Relaxed point defects in Mg3ZnO4 (Pm-3m)

Each is one defect in a periodic cell, named by the atoms that it adds and removes. Nearby atoms may have rearranged, and its site needn't be the most stable one. Unless it was free, the lattice is the bulk crystal's, which may come from another functional.

One interstitial Ni atom (Mg36NiO48Zn12, charge +2, atomic moments summing to 1.9 μB), loosely relaxed in r2SCAN:
97
Lattice="4.2227 8.4454 4.2227 4.2227 4.2227 -8.4454 -4.2227 8.4454 -4.2227" pbc="T T T"
Ni 0.383 13.069 -12.283
Mg 0.024 10.547 -10.507
O 0.02 12.687 -10.479
Mg 2.111 6.39 -8.423
Zn 0.028 8.467 -8.419
O 2.144 8.47 -8.424
Mg -2.097 10.572 -8.418
O 0.013 10.574 -8.43
Mg 2.124 10.571 -8.42
Zn 0.005 12.678 -8.389
O 2.122 12.683 -8.421
Mg 2.124 14.782 -8.416
O 2.116 16.849 -8.419
Mg 2.106 4.245 -6.288
Mg 0.028 6.349 -6.32
O 2.147 6.365 -6.313
Mg -2.066 8.469 -6.34
O 0.015 8.459 -6.318
Mg 2.121 8.473 -6.319
O 4.265 8.5 -6.296
O -2.089 10.588 -6.3
Mg 0.02 10.564 -6.331
O 2.12 10.575 -6.319
Mg 4.196 10.585 -6.307
O 0.014 12.681 -6.326
Mg 2.116 12.685 -6.323
O 4.192 12.693 -6.324
Mg 0.016 14.794 -6.333
O 2.126 14.793 -6.318
Mg 4.207 14.836 -6.314
Mg 2.13 16.871 -6.276
O 4.238 16.905 -6.309
Mg 4.236 6.436 -6.236
Zn 0.036 12.644 -4.271
O 0.027 14.788 -4.264
Zn 0.026 4.245 -4.195
O 2.127 4.236 -4.207
Mg -2.062 6.325 -4.199
Mg 2.115 6.341 -4.203
O 4.233 6.345 -4.194
O 0.015 6.352 -4.21
Zn 4.175 8.423 -4.187
O -2.036 8.466 -4.204
Zn 0.057 8.455 -4.218
O 2.12 8.458 -4.209
O 0.029 10.568 -4.213
Mg 2.114 10.571 -4.208
O 4.184 10.565 -4.196
Mg -2.013 10.658 -4.21
O 2.12 12.689 -4.206
Zn 4.192 12.695 -4.199
Mg 2.171 14.799 -4.242
O 4.244 14.802 -4.21
O 2.13 16.904 -4.205
O 6.267 12.753 -4.148
Mg 6.108 10.328 -4.043
Mg 0.18 14.55 -2.34
Mg 0.023 2.168 -2.113
O 0.022 4.247 -2.08
Mg -2.09 4.252 -2.09
Mg 2.127 4.25 -2.102
Mg 0.025 6.348 -2.099
O -2.08 6.361 -2.081
O 2.127 6.352 -2.104
O 0.025 8.46 -2.102
Mg 2.123 8.463 -2.108
O 4.24 8.467 -2.104
O -2.097 10.565 -2.097
Mg 0.03 10.559 -2.099
O 2.128 10.571 -2.097
Mg 4.205 10.577 -2.053
O 6.336 10.557 -2.082
O 0.026 12.626 -2.107
Mg 2.17 12.648 -2.094
Mg -2.081 12.656 -2.081
O 4.241 12.682 -2.093
O 2.14 14.781 -2.11
Mg -2.024 8.453 -2.025
O 0.029 2.211 0.027
Zn 0.032 4.299 0.032
O 2.15 4.277 0.042
O 0.043 6.37 0.043
Mg 2.139 6.362 -0.028
Zn -0.023 8.463 -0.024
O 2.121 8.471 -0.032
Zn 4.247 8.473 -0.033
O 0.02 10.559 0.02
Mg 2.132 10.614 -0.017
O 4.235 10.58 0.019
Zn 0.03 12.627 0.03
O 2.137 12.683 0.014
O 0.086 14.687 0.086
Mg 1.901 8.627 1.9
O 4.297 8.531 2.04
O 2.115 10.592 2.115
O 2.21 6.423 2.208
Zn 3.361 7.556 3.357

One interstitial Ni atom (Mg36NiO48Zn12), loosely relaxed in r2SCAN:
97
Lattice="4.2227 8.4454 4.2227 4.2227 4.2227 -8.4454 -4.2227 8.4454 -4.2227" pbc="T T T"
O 2.117 14.834 -10.498
O 0.067 12.441 -10.35
Mg -2.075 10.558 -8.458
Mg 2.2 6.322 -8.433
Zn 0.021 8.423 -8.435
O 2.126 8.448 -8.436
O 0.02 10.502 -8.419
Mg 2.109 10.552 -8.445
Zn 0.017 12.651 -8.391
O 2.142 12.672 -8.42
Mg 2.131 14.777 -8.415
O 2.091 16.883 -8.431
Ni 4.548 5.247 -7.424
O -2.075 10.56 -6.367
O 4.213 12.671 -6.352
Mg 2.199 4.236 -6.345
Mg 0.018 6.341 -6.326
O 2.09 6.406 -6.261
Mg -2.082 8.446 -6.339
O 0.012 8.45 -6.339
Mg 2.066 8.506 -6.335
O 4.216 8.568 -6.289
Mg 0.009 10.553 -6.347
O 2.107 10.577 -6.325
Mg 4.213 10.591 -6.328
O 0.012 12.668 -6.334
Mg 2.122 12.673 -6.331
Mg 0.005 14.781 -6.302
O 2.13 14.778 -6.32
Mg 4.246 14.78 -6.317
Mg 2.134 16.877 -6.319
O 4.243 16.867 -6.332
Mg 4.25 18.928 -6.318
Mg 4.091 6.694 -5.97
O -2.005 8.409 -4.263
Mg -2.052 10.593 -4.276
O 6.225 12.612 -4.279
Zn 0.022 4.235 -4.238
O 2.129 4.232 -4.22
Mg -2.083 6.329 -4.224
O 0.011 6.331 -4.216
Mg 2.065 6.331 -4.161
Zn 0.007 8.442 -4.227
O 2.112 8.461 -4.201
Mg 6.274 10.497 -4.211
O 0.016 10.571 -4.222
Mg 2.107 10.571 -4.212
O 4.203 10.566 -4.2
Zn 0.018 12.658 -4.238
O 2.126 12.676 -4.22
Zn 4.207 12.684 -4.211
O 0.015 14.764 -4.247
Mg 2.141 14.788 -4.227
O 4.254 14.778 -4.215
O 2.128 16.883 -4.231
O 4.214 6.375 -4.097
Zn 4.211 8.532 -4.116
O 0.021 4.252 -2.162
Mg 0.028 14.685 -2.211
Mg -2.077 4.207 -2.111
Mg 2.112 4.226 -2.118
O -2.078 6.3 -2.11
Mg 0.004 6.326 -2.114
O 2.108 6.345 -2.093
Mg -2.056 8.394 -2.078
O 0.009 8.454 -2.096
Mg 2.102 8.458 -2.097
O 4.225 8.463 -2.082
O 6.341 10.534 -2.122
Mg 0.002 10.562 -2.108
O 2.118 10.564 -2.109
Mg 4.237 10.594 -2.087
O 0.018 12.649 -2.128
Mg -2.094 12.681 -2.115
Mg 2.135 12.665 -2.103
O 4.251 12.682 -2.105
O 2.118 14.766 -2.127
O 0.066 2.323 -0.226
Zn 0.016 4.281 -0.012
O 2.149 4.251 0
O 0.006 6.34 0.003
Mg 2.115 6.339 -0.01
O 2.103 8.448 -0.015
Zn 4.239 8.45 -0.042
Zn -0.003 8.455 -0.005
O 0.015 10.561 0.007
Mg 2.126 10.565 -0.011
O 4.242 10.563 -0.016
Zn 0.013 12.615 -0.002
O 2.126 12.659 -0.008
O 0.004 14.65 -0.03
O 4.23 8.417 1.985
Mg 2.051 8.457 2.042
Mg 4.252 10.576 2.04
O 2.132 6.339 2.107
O 2.124 10.542 2.088
Zn 3.972 8.066 3.846

One interstitial Ni atom (Mg36NiO48Zn12, charge +1, atomic moments summing to 1 μB), loosely relaxed in r2SCAN:
97
Lattice="4.2227 8.4454 4.2227 4.2227 4.2227 -8.4454 -4.2227 8.4454 -4.2227" pbc="T T T"
Mg 2.122 8.442 -10.543
Mg 0.02 10.531 -10.535
O 2.136 10.54 -10.531
O 0.041 12.615 -10.472
Mg 2.121 16.908 -10.544
O 4.103 6.562 -8.53
Mg 2.078 6.364 -8.443
Zn 0 8.453 -8.434
O 2.085 8.471 -8.429
Zn 4.216 8.536 -8.449
Mg 2.107 10.547 -8.426
Mg -2.096 10.564 -8.44
O 0.004 10.56 -8.43
Zn 0.014 12.666 -8.413
O 2.133 12.672 -8.42
Mg 2.125 14.782 -8.416
O 2.097 16.865 -8.435
Mg 0.036 10.555 -6.353
Mg 2.125 4.226 -6.318
Mg 0.003 6.339 -6.318
O 2.129 6.347 -6.311
Mg -2.093 8.447 -6.314
O 0.006 8.451 -6.316
Mg 2.094 8.473 -6.33
O 4.227 8.499 -6.301
O -2.088 10.571 -6.303
O 2.121 10.568 -6.325
Mg 4.212 10.57 -6.324
O 6.355 10.577 -6.311
O 0.011 12.669 -6.323
Mg 2.12 12.676 -6.33
O 4.207 12.671 -6.339
Mg 0.014 14.785 -6.324
O 2.123 14.784 -6.318
Mg 4.22 14.79 -6.319
O 6.321 14.769 -6.344
Mg 2.13 16.884 -6.314
O 4.229 16.881 -6.321
Mg 4.162 6.515 -6.131
Zn 8.004 12.181 -4.649
Mg -1.877 10.767 -4.277
Zn 0.013 4.225 -4.219
O 2.133 4.227 -4.218
Mg -2.087 6.299 -4.203
O 0.019 6.326 -4.217
Mg 2.095 6.331 -4.191
O 4.226 6.35 -4.166
O -2.001 8.358 -4.185
Zn 0.041 8.438 -4.21
O 2.121 8.445 -4.212
Zn 4.204 8.468 -4.173
Mg 6.225 10.444 -4.189
O 0.069 10.576 -4.22
Mg 2.125 10.561 -4.21
O 4.2 10.553 -4.207
Zn 0.06 12.704 -4.238
O 2.125 12.68 -4.214
Zn 4.179 12.677 -4.208
O 6.218 12.665 -4.219
O 0.018 14.782 -4.243
Mg 2.138 14.802 -4.217
O 4.223 14.787 -4.207
O 2.125 16.904 -4.213
Ni -3.525 9.347 -3.581
Mg 0.033 14.672 -2.215
Mg 0 2.141 -2.129
O 0.017 4.244 -2.129
Mg 2.117 4.254 -2.13
Mg 0.021 6.324 -2.115
O 2.124 6.347 -2.104
O 0.03 8.448 -2.089
Mg 2.119 8.453 -2.103
O 4.233 8.457 -2.099
O -2.093 10.585 -2.103
Mg 0.036 10.559 -2.095
O 2.13 10.562 -2.098
Mg 4.228 10.577 -2.085
O 6.343 10.553 -2.12
O 0.011 12.644 -2.125
Mg 2.131 12.662 -2.092
O 4.23 12.677 -2.097
O 2.103 14.773 -2.104
Mg -2.001 8.376 -2.005
O 2.145 4.285 0.005
O 0.009 6.35 0.009
Mg 2.122 6.35 -0.01
O 2.109 8.448 -0.015
Zn 0.009 8.45 0.008
Zn 4.239 8.457 -0.039
O 0.007 10.554 0.007
Mg 2.128 10.568 0
O 4.24 10.564 0.006
Zn 0.013 12.608 0.014
O 2.125 12.656 0.009
O 0.004 14.636 0.006
O 4.225 8.441 2.004
Mg 2.017 8.473 2.018

In in place of one Mg atom (InMg35O48Zn12, charge +1), relaxed in r2SCAN:
96
Lattice="4.2227 8.4454 4.2227 4.2227 4.2227 -8.4454 -4.2227 8.4454 -4.2227" pbc="T T T"
O 0.002 12.621 -10.559
O 2.104 12.672 -8.454
O 2.102 16.88 -8.453
O 2.123 8.436 -8.441
O 0.004 10.543 -8.447
Mg 2.113 10.554 -8.447
Zn 0.002 12.619 -8.401
Mg 2.148 14.776 -8.408
O 2.067 6.332 -6.336
In 4.225 6.331 -6.336
O -0.003 8.444 -6.333
Mg 2.077 8.481 -6.336
O 4.224 8.487 -6.335
O -2.107 10.556 -6.342
Mg 0.001 10.553 -6.335
O 2.111 10.561 -6.337
Mg 4.224 10.586 -6.335
O -0.001 12.664 -6.326
Mg 2.114 12.667 -6.327
O 4.225 12.672 -6.335
Mg 0.001 14.775 -6.305
O 2.113 14.776 -6.331
Mg 4.224 14.777 -6.336
Mg 2.113 16.886 -6.328
O 4.224 16.881 -6.336
Mg 4.224 18.968 -6.336
Mg -2.074 10.554 -4.263
Mg 6.3 14.776 -4.264
O 2.123 4.227 -4.233
O -0.004 6.335 -4.223
Mg 2.077 6.331 -4.187
O 4.224 6.331 -4.18
O -2.12 8.449 -4.218
Zn 0.001 8.442 -4.225
O 2.123 8.436 -4.231
Zn 4.223 8.491 -4.174
O 0.007 10.55 -4.226
Mg 2.113 10.562 -4.222
O 4.226 10.565 -4.224
Mg 6.336 10.554 -4.224
Zn 0.008 12.664 -4.219
O 2.113 12.666 -4.222
Zn 4.219 12.669 -4.224
O 6.346 12.674 -4.218
O -0.001 14.772 -4.219
Mg 2.112 14.776 -4.224
O 4.221 14.778 -4.224
O 2.112 16.886 -4.224
Zn 4.219 16.884 -4.225
Mg 2.111 18.992 -4.226
O 0.004 4.221 -2.122
Mg 2.113 4.22 -2.113
O -2.107 6.324 -2.112
Mg 0.002 6.332 -2.114
O 2.11 6.329 -2.107
Mg -2.074 8.404 -2.113
O 0.006 8.441 -2.116
Mg 2.112 8.444 -2.105
O 4.223 8.441 -2.105
O 6.334 10.547 -2.115
O -2.064 10.553 -2.113
Mg 0.034 10.553 -2.113
O 2.119 10.552 -2.115
Mg 4.219 10.555 -2.105
Mg 6.299 12.626 -2.114
Mg -2.073 12.704 -2.112
O 0.005 12.664 -2.113
Mg 2.113 12.665 -2.113
O 4.221 12.667 -2.113
Mg 0.007 14.775 -2.121
O 2.107 14.779 -2.112
Mg 4.192 14.778 -2.113
Mg 2.113 16.887 -2.121
Zn 0.004 16.84 -0.054
O 0.002 2.11 -0.046
O 2.103 4.213 0.007
Zn 0.002 4.267 -0.048
O 0 6.342 -0.002
Mg 2.115 6.339 -0.001
Zn 0.007 8.446 0.001
O 2.114 8.444 -0.002
Zn 4.223 8.442 -0.002
O 0.004 10.552 -0.002
Mg 2.114 10.554 -0.003
O 4.227 10.558 -0.007
Zn 0.005 12.661 -0.002
O 2.112 12.664 -0.004
Zn 4.218 12.666 -0.006
O 0 14.766 -0.002
Mg 2.112 14.768 -0.004
O 2.114 6.338 2.111
Mg 2.113 8.444 2.102
O 4.226 8.444 2.101
O 2.113 10.555 2.105
Mg 4.225 10.555 2.078
Mg 2.112 12.664 2.101

In in place of one Mg atom (InMg35O48Zn12, charge -1), relaxed in r2SCAN:
96
Lattice="4.2227 8.4454 4.2227 4.2227 4.2227 -8.4454 -4.2227 8.4454 -4.2227" pbc="T T T"
O 0.006 12.428 -10.561
Mg -2.086 10.552 -8.461
Zn 0.007 12.667 -8.45
O 2.119 12.672 -8.451
O 2.119 16.881 -8.45
Zn 0.01 8.429 -8.433
O 2.121 8.436 -8.445
O 0.014 10.523 -8.434
Mg 2.121 10.554 -8.448
Mg 2.138 14.774 -8.427
O -2.084 10.561 -6.368
O 1.912 6.331 -6.334
In 4.233 6.331 -6.336
Mg -2.111 8.46 -6.337
O -0.019 8.463 -6.331
Mg 2.099 8.47 -6.336
O 4.233 8.677 -6.334
Mg 0.011 10.561 -6.342
O 2.105 10.587 -6.34
Mg 4.232 10.637 -6.336
O 0.003 12.651 -6.308
Mg 2.104 12.677 -6.335
O 4.233 12.682 -6.335
Mg 0 14.769 -6.259
O 2.135 14.775 -6.31
Mg 4.231 14.776 -6.336
Mg 2.102 16.873 -6.334
O 4.23 16.871 -6.337
Mg 4.233 18.916 -6.335
Zn 0.002 4.242 -4.233
O 2.118 4.222 -4.232
Mg -2.116 6.328 -4.212
O -0.02 6.34 -4.207
Mg 2.098 6.331 -4.2
Zn -4.214 8.445 -4.219
O -2.109 8.445 -4.222
Zn 0.007 8.444 -4.225
O 2.125 8.44 -4.227
Zn 4.231 8.438 -4.227
O 0.039 10.547 -4.242
Mg -2.079 10.554 -4.248
Mg 2.134 10.557 -4.239
O 4.231 10.583 -4.203
Mg 6.342 10.554 -4.225
Zn 0.013 12.645 -4.213
O 2.125 12.67 -4.22
Zn 4.231 12.68 -4.212
O 6.343 12.672 -4.222
O 0.01 14.77 -4.215
Mg 2.124 14.777 -4.223
O 4.211 14.777 -4.24
Mg 6.325 14.779 -4.246
O 2.12 16.883 -4.225
O 4.228 6.332 -3.992
Mg -2.086 4.207 -2.115
O 0.016 4.234 -2.139
Mg 2.122 4.221 -2.112
O -2.087 6.296 -2.11
Mg 0.007 6.325 -2.107
O 2.101 6.326 -2.081
Mg -2.081 8.415 -2.114
O 0.037 8.424 -2.119
Mg 2.13 8.427 -2.112
O 4.223 8.455 -2.083
Mg 0.07 10.545 -2.122
O 2.122 10.549 -2.115
Mg 4.226 10.548 -2.109
O 6.321 10.519 -2.115
O -1.892 10.554 -2.116
O 4.202 12.65 -2.106
Mg 6.32 12.639 -2.113
Mg -2.08 12.688 -2.113
O 0.038 12.682 -2.119
Mg 2.12 12.667 -2.114
Mg 0.018 14.783 -2.117
O 2.121 14.784 -2.112
Mg 4.172 14.786 -2.105
O 0.012 2.109 -0.232
Zn 0.009 4.22 0.001
O 2.121 4.218 0.007
Mg 2.104 6.333 0.011
O 0.004 6.362 -0.015
O 2.121 8.447 -0.001
Zn 4.23 8.444 -0.001
Zn 0.01 8.454 -0.016
O 0.031 10.554 0.013
Mg 2.119 10.553 -0.004
O 4.231 10.562 -0.01
Zn 0.006 12.652 -0.014
O 2.113 12.659 -0.007
O 0.008 14.746 -0.023
Mg 4.239 10.562 2.035
O 2.144 6.363 2.111
O 4.24 8.431 2.081
Mg 2.139 8.456 2.108
O 2.104 10.554 2.082

In in place of one Mg atom (InMg35O48Zn12, charge +1), loosely relaxed in HSE06:
96
Lattice="4.2227 8.4454 4.2227 4.2227 4.2227 -8.4454 -4.2227 8.4454 -4.2227" pbc="T T T"
O 0.001 12.633 -10.558
O 2.103 12.672 -8.454
O 2.105 16.88 -8.455
O 2.122 8.435 -8.44
O 0.004 10.543 -8.448
Mg 2.113 10.554 -8.447
Zn 0.001 12.618 -8.402
Mg 2.15 14.776 -8.407
O 2.084 6.332 -6.336
In 4.223 6.331 -6.336
O -0.004 8.444 -6.334
Mg 2.076 8.482 -6.336
O 4.225 8.474 -6.336
O -2.107 10.556 -6.343
Mg 0.002 10.553 -6.335
O 2.113 10.561 -6.338
Mg 4.227 10.58 -6.334
O -0.001 12.665 -6.328
Mg 2.114 12.667 -6.329
O 4.224 12.669 -6.335
Mg 0.001 14.776 -6.312
O 2.112 14.775 -6.33
Mg 4.224 14.777 -6.336
Mg 2.113 16.885 -6.329
O 4.224 16.884 -6.337
Mg 4.222 18.973 -6.338
Mg -2.073 10.554 -4.263
Mg 6.299 14.776 -4.264
O 2.123 4.227 -4.233
O -0.004 6.334 -4.223
Mg 2.076 6.331 -4.185
O 4.225 6.33 -4.195
O -2.121 8.449 -4.218
Zn 0.002 8.443 -4.225
O 2.124 8.436 -4.231
Zn 4.225 8.489 -4.177
O 0.007 10.552 -4.226
Mg 2.114 10.561 -4.223
O 4.226 10.564 -4.222
Mg 6.336 10.554 -4.224
Zn 0.007 12.667 -4.222
O 2.112 12.666 -4.223
Zn 4.219 12.669 -4.223
O 6.345 12.673 -4.217
O -0.001 14.774 -4.224
Mg 2.111 14.776 -4.223
O 4.22 14.777 -4.224
O 2.112 16.887 -4.225
Zn 4.219 16.884 -4.226
Mg 2.111 18.993 -4.226
O 0.004 4.221 -2.122
Mg 2.113 4.22 -2.113
O -2.11 6.323 -2.111
Mg 0.001 6.333 -2.114
O 2.11 6.329 -2.106
Mg -2.073 8.403 -2.113
O 0.007 8.442 -2.116
Mg 2.113 8.442 -2.106
O 4.223 8.441 -2.106
O 6.331 10.546 -2.115
O -2.082 10.553 -2.112
Mg 0.023 10.553 -2.113
O 2.111 10.551 -2.115
Mg 4.214 10.555 -2.102
Mg 6.298 12.625 -2.114
Mg -2.072 12.705 -2.113
O 0.006 12.664 -2.115
Mg 2.113 12.665 -2.113
O 4.22 12.667 -2.112
Mg 0.013 14.775 -2.125
O 2.115 14.78 -2.111
Mg 4.203 14.777 -2.113
Mg 2.113 16.888 -2.121
O 0.001 2.11 -0.032
O 2.103 4.213 0.006
Zn 0.002 4.266 -0.047
O -0.001 6.342 -0.001
Mg 2.115 6.338 0
Zn 0.007 8.447 0
O 2.114 8.444 -0.002
Zn 4.224 8.443 -0.002
O 0.006 10.553 -0.003
Mg 2.115 10.554 -0.002
O 4.227 10.557 -0.002
Zn 0.008 12.662 -0.003
O 2.114 12.665 -0.004
Zn 4.219 12.665 -0.005
O 0 14.767 -0.004
Mg 2.112 14.769 -0.003
Zn 0.002 16.841 -0.049
O 2.118 6.339 2.111
Mg 2.113 8.445 2.103
O 4.226 8.445 2.103
O 2.113 10.555 2.105
Mg 4.225 10.555 2.085
Mg 2.112 12.663 2.102

In in place of one Mg atom (InMg35O48Zn12, atomic moments summing to 0.7 μB), relaxed in HSE06:
96
Lattice="4.2227 8.4454 4.2227 4.2227 4.2227 -8.4454 -4.2227 8.4454 -4.2227" pbc="T T T"
O 0.008 12.579 -10.56
O 2.118 8.438 -8.445
O 0.01 10.538 -8.443
Mg 2.12 10.554 -8.447
Zn 0.008 12.629 -8.413
O 2.122 12.67 -8.449
Mg 2.153 14.777 -8.413
O 2.123 16.884 -8.449
O 2.037 6.331 -6.338
In 4.234 6.331 -6.336
Mg -2.104 8.445 -6.342
O -0.003 8.448 -6.337
Mg 2.086 8.478 -6.336
O 4.232 8.53 -6.334
O -2.096 10.556 -6.347
Mg 0.01 10.554 -6.336
O 2.115 10.568 -6.338
Mg 4.232 10.592 -6.336
O 0.007 12.66 -6.323
Mg 2.118 12.668 -6.331
O 4.232 12.673 -6.336
Mg 0.007 14.775 -6.3
O 2.126 14.776 -6.326
Mg 4.232 14.776 -6.336
Mg 2.118 16.885 -6.33
O 4.232 16.88 -6.336
Mg 4.231 18.962 -6.336
Mg -2.069 10.555 -4.258
Mg 6.31 14.776 -4.26
Zn 0.003 4.223 -4.227
O 2.118 4.222 -4.23
O -0.003 6.333 -4.219
Mg 2.087 6.331 -4.19
O -2.103 8.445 -4.222
Zn 0.008 8.443 -4.224
O 2.121 8.44 -4.227
Zn 4.232 8.479 -4.188
O 0.021 10.553 -4.23
Mg 2.122 10.56 -4.226
O 4.232 10.569 -4.218
Mg 6.343 10.554 -4.224
Zn 0.014 12.662 -4.221
O 2.122 12.668 -4.223
Zn 4.226 12.669 -4.222
O 6.34 12.67 -4.223
O 0.009 14.775 -4.22
Mg 2.12 14.777 -4.225
O 4.221 14.776 -4.23
O 2.119 16.886 -4.225
Zn 4.226 16.884 -4.223
Mg 2.121 18.994 -4.227
O 4.233 6.333 -4.138
O 0.01 4.225 -2.126
Mg 2.121 4.22 -2.113
O -2.097 6.319 -2.112
Mg 0.009 6.331 -2.113
O 2.113 6.329 -2.101
Mg -2.069 8.408 -2.113
O 0.02 8.437 -2.112
Mg 2.121 8.44 -2.108
O 4.229 8.446 -2.098
O 6.334 10.541 -2.113
O -2.019 10.554 -2.112
Mg 0.042 10.552 -2.115
O 2.123 10.552 -2.113
Mg 4.224 10.554 -2.106
Mg 6.308 12.63 -2.114
Mg -2.068 12.7 -2.112
O 0.022 12.67 -2.115
Mg 2.121 12.665 -2.113
O 4.219 12.661 -2.111
Mg 0.017 14.777 -2.12
O 2.118 14.779 -2.114
Mg 4.198 14.779 -2.112
O 0.007 2.107 -0.089
O 2.122 4.218 0.004
Zn 0.01 4.256 -0.036
O 0.007 6.347 -0.005
Mg 2.119 6.337 0.001
Zn 0.014 8.447 -0.003
O 2.121 8.445 -0.001
Zn 4.231 8.442 -0.002
O 0.019 10.554 0.004
Mg 2.121 10.553 -0.003
O 4.231 10.555 -0.006
Zn 0.014 12.661 -0.004
O 2.119 12.663 -0.004
O 0.009 14.761 -0.009
Mg 2.118 14.771 -0.001
Zn 0.009 16.852 -0.038
O 2.129 6.343 2.11
Mg 2.123 8.445 2.104
O 4.234 8.439 2.094
O 2.115 10.554 2.099
Mg 4.233 10.556 2.074
Mg 2.122 12.662 2.104

In in place of one Mg atom (InMg35O48Zn12, charge -1), relaxed in HSE06:
96
Lattice="4.2227 8.4454 4.2227 4.2227 4.2227 -8.4454 -4.2227 8.4454 -4.2227" pbc="T T T"
O 0.006 12.416 -10.561
Mg -2.086 10.552 -8.461
Zn 0.007 12.67 -8.454
Zn 0.007 8.433 -8.434
O 2.116 8.44 -8.448
O 0.013 10.526 -8.433
Mg 2.12 10.555 -8.448
O 2.124 12.67 -8.447
Mg 2.135 14.776 -8.432
O 2.125 16.887 -8.447
O -2.084 10.56 -6.367
O 1.895 6.331 -6.334
In 4.232 6.331 -6.336
Mg -2.112 8.459 -6.337
O -0.019 8.462 -6.332
Mg 2.102 8.462 -6.335
O 4.233 8.691 -6.335
Mg 0.01 10.559 -6.342
O 2.104 10.586 -6.34
Mg 4.231 10.642 -6.336
O 0.004 12.65 -6.311
Mg 2.105 12.676 -6.335
O 4.233 12.684 -6.335
Mg 0.001 14.769 -6.254
O 2.137 14.776 -6.31
Mg 4.231 14.777 -6.336
Mg 2.105 16.874 -6.334
O 4.231 16.87 -6.337
Mg 4.232 18.912 -6.335
Zn 0.007 4.238 -4.233
O 2.116 4.218 -4.229
Mg -2.115 6.329 -4.211
O -0.02 6.337 -4.205
Mg 2.103 6.331 -4.206
Zn -4.214 8.447 -4.218
O -2.102 8.441 -4.226
Zn 0.009 8.443 -4.224
O 2.12 8.444 -4.223
Zn 4.231 8.437 -4.231
O 0.039 10.548 -4.244
Mg -2.084 10.554 -4.243
Mg 2.133 10.556 -4.238
O 4.231 10.581 -4.203
Mg 6.343 10.554 -4.225
Zn 0.01 12.647 -4.216
O 2.123 12.669 -4.221
Zn 4.23 12.676 -4.212
O 6.338 12.667 -4.225
O 0.01 14.771 -4.211
Mg 2.122 14.777 -4.223
O 4.208 14.776 -4.243
Mg 6.328 14.778 -4.24
O 2.119 16.884 -4.226
O 4.229 6.333 -3.978
Mg -2.087 4.208 -2.114
O 0.014 4.235 -2.138
Mg 2.121 4.221 -2.113
O -2.086 6.299 -2.109
Mg 0.007 6.326 -2.107
O 2.1 6.326 -2.082
Mg -2.085 8.422 -2.114
O 0.037 8.423 -2.116
Mg 2.13 8.428 -2.112
O 4.225 8.458 -2.084
Mg 0.077 10.546 -2.12
O 2.126 10.549 -2.114
Mg 4.227 10.548 -2.112
O 6.319 10.521 -2.115
O -1.876 10.554 -2.116
O 4.202 12.646 -2.106
Mg 6.325 12.646 -2.113
Mg -2.085 12.683 -2.114
O 0.039 12.685 -2.12
Mg 2.121 12.666 -2.113
Mg 0.015 14.782 -2.115
O 2.115 14.783 -2.112
Mg 4.164 14.784 -2.106
O 0.011 2.108 -0.246
Zn 0.009 4.217 0.004
O 2.124 4.222 0.003
Mg 2.105 6.333 0.012
O 0.004 6.359 -0.016
O 2.122 8.446 0
Zn 4.231 8.443 -0.002
Zn 0.01 8.452 -0.015
O 0.033 10.554 0.016
Mg 2.12 10.554 -0.003
O 4.231 10.559 -0.015
Zn 0.01 12.654 -0.015
O 2.118 12.661 -0.005
O 0.009 14.748 -0.024
Mg 4.239 10.561 2.028
O 2.144 6.363 2.111
O 4.238 8.427 2.082
Mg 2.136 8.455 2.109
O 2.102 10.554 2.084
